Relaxed structures: Cmc21 Y3GaO6(110) on P21 Te2O5(001)

2 cells of Y3GaO6(110) on 3 of Te2O5(001), with [001] along [100]; the film is strained by −0.5% and −0.7% in the plane and +0.7% along its normal. The learned potential PET-MAD placed the film on the substrate, for up to three pairs of terminations. DFT then relaxed up to 6 Å on each side of the interface, with the rest of the substrate held and the rest of the film rigid, and the same atoms of each slab alone.

The interface (12 Ga, 162 O, 36 Te and 36 Y atoms), relaxed in r2SCAN+rVV10:
246
Lattice="0 5.3706 0 -14.0423 0 0 0 0 57.6" pbc="T T F"
O -12.28 0.84 7.083
O -7.599 0.84 7.083
O -2.918 0.84 7.083
Te -13.77 1.297 7.968
Te -9.09 1.297 7.968
Te -4.409 1.297 7.968
O -13.092 2.681 9.196
O -8.411 2.681 9.196
O -3.73 2.681 9.196
O -13.62 5.297 9.35
O -8.939 5.297 9.35
O -4.258 5.297 9.35
O -11.043 1.237 10.168
O -6.363 1.237 10.168
O -1.682 1.237 10.168
O -10.973 3.908 10.205
O -6.292 3.908 10.205
O -1.611 3.908 10.205
Te -12.213 2.623 10.88
Te -7.532 2.623 10.88
Te -2.851 2.623 10.88
Te -9.89 5.284 11.028
Te -5.209 5.284 11.028
Te -0.529 5.284 11.028
O -13.367 1.296 11.725
O -8.686 1.296 11.725
O -4.005 1.296 11.725
O -13.309 3.983 11.7
O -8.628 3.983 11.7
O -3.947 3.983 11.7
O -11.247 2.541 12.54
O -6.567 2.541 12.54
O -1.886 2.541 12.54
O -10.717 5.239 12.721
O -6.036 5.239 12.721
O -1.356 5.239 12.721
Te -11.693 1.25 13.901
Te -7.012 1.25 13.901
Te -2.331 1.25 13.901
O -10.05 1.565 14.737
O -5.369 1.565 14.737
O -0.688 1.565 14.737
O -12.39 2.97 14.835
O -7.709 2.97 14.835
O -3.029 2.97 14.835
Te -14.033 3.286 15.671
Te -9.352 3.286 15.671
Te -4.672 3.286 15.671
O -13.058 4.667 16.851
O -8.377 4.667 16.851
O -3.696 4.667 16.851
O -13.604 2.013 17.033
O -8.923 2.013 17.033
O -4.242 2.013 17.033
O -10.978 3.296 17.834
O -6.297 3.296 17.834
O -1.616 3.296 17.834
O -10.992 0.617 17.872
O -6.311 0.617 17.872
O -1.63 0.617 17.872
Te -12.207 4.66 18.503
Te -7.526 4.66 18.503
Te -2.845 4.66 18.503
Te -9.866 1.944 18.696
Te -5.185 1.944 18.696
Te -0.505 1.944 18.696
O -13.332 0.617 19.327
O -8.651 0.617 19.327
O -3.97 0.617 19.327
O -13.318 3.308 19.365
O -8.637 3.308 19.365
O -3.957 3.308 19.365
O -11.264 4.591 20.166
O -6.583 4.591 20.166
O -1.902 4.591 20.166
O -10.717 1.937 20.348
O -6.036 1.937 20.348
O -1.356 1.937 20.348
Te -11.693 3.318 21.528
Te -7.012 3.318 21.528
Te -2.331 3.318 21.528
O -10.05 3.634 22.364
O -5.369 3.634 22.364
O -0.688 3.634 22.364
O -12.39 5.039 22.462
O -7.709 5.039 22.462
O -3.029 5.039 22.462
Te -14.033 5.354 23.298
Te -9.352 5.354 23.298
Te -4.672 5.354 23.298
O -12.967 1.365 24.426
O -8.396 1.345 24.521
O -3.763 1.343 24.548
O -13.654 4.042 24.622
O -8.954 4.079 24.691
O -4.235 4.055 24.653
O -1.798 5.221 25.449
O -6.341 5.292 25.437
O -1.619 2.52 25.504
O -6.263 2.589 25.465
O -10.861 2.557 25.589
O -11.083 5.229 25.589
Te -12.216 1.348 26.137
Te -7.503 1.307 26.175
Te -2.912 1.266 26.215
Te -0.597 3.944 26.256
Te -5.208 3.962 26.304
Te -9.822 3.976 26.412
O -13.596 0.133 26.811
O -13.255 2.79 26.886
O -8.545 2.691 27.012
O -3.954 2.688 27.021
O -8.681 0.035 27.061
O -4.055 5.337 27.068
O -6.46 1.27 27.812
O -1.951 1.307 27.868
O -6.192 3.945 27.886
O -11.618 1.136 27.955
O -1.285 3.974 27.995
O -10.591 3.883 28.126
Te -12.397 4.867 28.797
Te -6.761 5.345 29.253
Te -1.798 0.074 29.378
O -14.034 0.586 29.654
O -5.175 4.723 30.126
O -11.508 0.129 30.293
O -6.196 1.639 30.476
O -2.14 1.726 30.528
O -12.991 3.16 30.643
Y -10.945 2.331 30.786
Y -4.175 2.697 30.765
O -9.009 1.458 30.95
Ga -0.565 2.557 31.255
Ga -7.604 2.418 31.51
O -1.14 4.298 31.535
O -7.638 4.211 31.676
Y -12.836 5.047 32.139
O -10.834 3.854 32.385
O -3.961 4.023 32.414
Y -5.793 5.315 32.37
O -4.149 1.408 32.555
O -11.319 1.208 32.677
Y -9.324 0.049 32.84
O -0.402 1.491 32.784
Y -2.325 0.136 32.934
O -7.283 1.472 33.096
O -13.113 4.084 34.132
O -6.058 4.091 34.21
Y -11.061 2.737 34.303
Y -4.064 2.808 34.336
O -9.173 3.99 34.618
O -2.164 4.019 34.591
O -9.461 1.282 34.833
O -2.434 1.326 34.856
Y -0.586 2.529 34.926
Y -7.634 2.53 35.027
O -12.678 1.474 35.554
O -5.594 1.48 35.578
Ga -12.84 5.031 35.728
Ga -5.822 5.052 35.775
O -11.373 4.082 36.347
O -4.352 4.082 36.347
Y -9.426 5.201 36.472
Y -2.405 5.201 36.472
O -7.139 4.254 36.798
O -0.118 4.254 36.798
O -7.8 1.58 37.35
O -0.778 1.58 37.35
Y -12.528 2.513 37.684
Y -5.507 2.513 37.684
O -10.593 1.366 37.815
O -3.571 1.366 37.815
Ga -9.124 2.344 38.423
Ga -2.103 2.344 38.423
O -9.301 4.154 38.577
O -2.28 4.154 38.577
Y -7.313 5.2 39.151
Y -0.291 5.2 39.151
O -12.484 3.974 39.313
O -5.463 3.974 39.313
O -12.776 1.301 39.556
O -5.755 1.301 39.556
Y -10.871 0.078 39.847
Y -3.85 0.078 39.847
O -8.878 1.399 40.012
O -1.857 1.399 40.012
O -7.636 4.086 41.089
O -0.615 4.086 41.089
Y -12.644 2.766 41.257
Y -5.623 2.766 41.257
O -10.746 3.985 41.548
O -3.725 3.985 41.548
O -11.034 1.295 41.791
O -4.013 1.295 41.791
Y -9.182 2.519 41.954
Y -2.161 2.519 41.954
O -7.164 1.479 42.524
O -0.142 1.479 42.524
Ga -7.382 5.039 42.675
Ga -0.361 5.039 42.675
O -12.936 4.082 43.292
O -5.915 4.082 43.292
Y -10.989 5.201 43.416
Y -3.968 5.201 43.416
O -8.702 4.254 43.743
O -1.681 4.254 43.743
O -9.363 1.58 44.294
O -2.341 1.58 44.294
Y -7.07 2.513 44.628
Y -0.049 2.513 44.628
O -12.156 1.366 44.76
O -5.134 1.366 44.76
Ga -10.687 2.344 45.368
Ga -3.666 2.344 45.368
O -10.875 4.154 45.527
O -3.854 4.154 45.527
Y -8.867 5.185 46.144
Y -1.846 5.185 46.144
O -7.034 3.966 46.242
O -0.013 3.966 46.242
O -7.294 1.294 46.551
O -0.273 1.294 46.551
Y -12.447 0.067 46.761
Y -5.426 0.067 46.761
O -10.462 1.373 46.924
O -3.441 1.373 46.924
O -9.121 4.04 48.062
O -2.1 4.04 48.062
Y -7.223 2.718 48.29
Y -0.202 2.718 48.29
O -12.332 3.941 48.384
O -5.31 3.941 48.384
Y -10.611 2.544 48.83
Y -3.59 2.544 48.83
O -12.52 1.306 48.944
O -5.499 1.306 48.944
O -8.827 1.372 49.437
O -1.806 1.372 49.437
Ga -8.961 4.959 49.761
Ga -1.94 4.959 49.761
Y -12.511 5.01 50.216
Y -5.49 5.01 50.216
O -7.407 4.121 50.256
O -0.386 4.121 50.256
O -10.506 4.253 50.501
O -3.485 4.253 50.501

The strained slab of Cmc21 Y3GaO6(110) alone (12 Ga, 72 O and 36 Y atoms), relaxed in r2SCAN+rVV10:
120
Lattice="0 5.3706 0 -14.0423 0 0 0 0 33.6" pbc="T T F"
O -13.032 1.596 6.858
O -6.011 1.596 6.858
O -9.111 1.464 7.094
O -2.09 1.464 7.095
Y -11.025 2.361 7.134
Y -4.004 2.361 7.135
Ga -7.558 2.304 7.6
Ga -0.537 2.304 7.6
O -7.693 4.091 7.924
O -0.672 4.091 7.924
O -11.019 4.024 8.408
O -3.998 4.023 8.411
Y -12.923 5.263 8.529
Y -5.902 5.263 8.53
O -11.204 1.289 8.962
O -4.183 1.288 8.962
Y -9.292 0.066 9.066
Y -2.27 0.066 9.067
O -7.391 1.386 9.296
O -0.369 1.386 9.296
O -13.072 4.095 10.43
O -6.051 4.095 10.431
Y -11.091 2.781 10.59
Y -4.07 2.782 10.589
O -9.224 4.002 10.802
O -2.203 4.002 10.802
O -9.481 1.306 11.11
O -2.459 1.306 11.11
Y -7.646 2.529 11.215
Y -0.625 2.529 11.215
O -12.655 1.495 11.822
O -5.634 1.495 11.822
Ga -12.851 5.056 12.004
Ga -5.83 5.056 12.004
O -11.384 4.091 12.593
O -4.363 4.091 12.593
Y -9.437 5.21 12.718
Y -2.416 5.21 12.718
O -7.151 4.263 13.044
O -0.129 4.263 13.044
O -7.811 1.589 13.596
O -0.789 1.589 13.596
Y -12.54 2.522 13.93
Y -5.518 2.522 13.93
O -10.604 1.375 14.062
O -3.583 1.375 14.062
Ga -9.135 2.353 14.669
Ga -2.114 2.353 14.669
O -9.312 4.163 14.823
O -2.291 4.163 14.823
Y -7.324 5.208 15.397
Y -0.303 5.208 15.397
O -12.495 3.983 15.559
O -5.474 3.983 15.559
O -12.787 1.309 15.803
O -5.766 1.309 15.803
Y -10.882 0.086 16.093
Y -3.861 0.086 16.093
O -8.889 1.407 16.258
O -1.868 1.407 16.258
O -7.648 4.095 17.335
O -0.627 4.095 17.335
Y -12.655 2.775 17.503
Y -5.634 2.775 17.503
O -10.757 3.993 17.794
O -3.736 3.993 17.794
O -11.045 1.304 18.037
O -4.024 1.304 18.037
Y -9.193 2.528 18.2
Y -2.172 2.528 18.2
O -7.175 1.487 18.77
O -0.154 1.487 18.77
Ga -7.393 5.048 18.921
Ga -0.372 5.048 18.921
O -12.947 4.091 19.538
O -5.926 4.091 19.538
Y -11 5.21 19.663
Y -3.979 5.21 19.663
O -8.713 4.263 19.989
O -1.692 4.263 19.989
O -9.374 1.589 20.541
O -2.352 1.589 20.541
Y -7.081 2.522 20.875
Y -0.06 2.522 20.875
O -12.167 1.375 21.006
O -5.146 1.375 21.006
Ga -10.698 2.353 21.614
Ga -3.677 2.353 21.614
O -10.887 4.163 21.773
O -3.865 4.163 21.773
Y -8.878 5.194 22.39
Y -1.857 5.194 22.39
O -7.045 3.975 22.488
O -0.024 3.975 22.488
O -7.305 1.302 22.797
O -0.284 1.302 22.797
Y -12.458 0.076 23.007
Y -5.437 0.076 23.007
O -10.473 1.381 23.17
O -3.452 1.381 23.17
O -9.132 4.049 24.308
O -2.111 4.049 24.308
Y -7.234 2.727 24.536
Y -0.213 2.727 24.536
O -12.343 3.949 24.63
O -5.322 3.949 24.63
Y -10.622 2.553 25.076
Y -3.601 2.553 25.076
O -12.531 1.314 25.19
O -5.51 1.314 25.19
O -8.838 1.381 25.683
O -1.817 1.381 25.683
Ga -8.972 4.968 26.007
Ga -1.951 4.968 26.007
O -7.418 4.13 26.502
O -0.397 4.13 26.502
Y -12.522 5.018 26.462
Y -5.501 5.018 26.462
O -10.517 4.262 26.747
O -3.496 4.262 26.747
